Relaxed structures: V3GeS4O

In V3GeS4O, every V atom was replaced by Ti, Ni or Nb. Each began in the structure of V3GeS4O, and the atoms and the lattice relaxed within its symmetry.

Ti3GeS4O (P-6m2), held on the lattice of V3GeS4O, relaxed in PBE (VASP):
{"group": "P-6m2", "cell": {"a": 7.078, "c": 3.577}, "sites": [["Ge", "1e", "2/3", "1/3", 0], ["O", "1f", "2/3", "1/3", 0.5], ["S", "1d", "1/3", "2/3", 0.5], ["S", "3j", 0.2876, 0.1438, 0], ["Ti", "3k", 0.1351, 0.2702, 0.5]]}
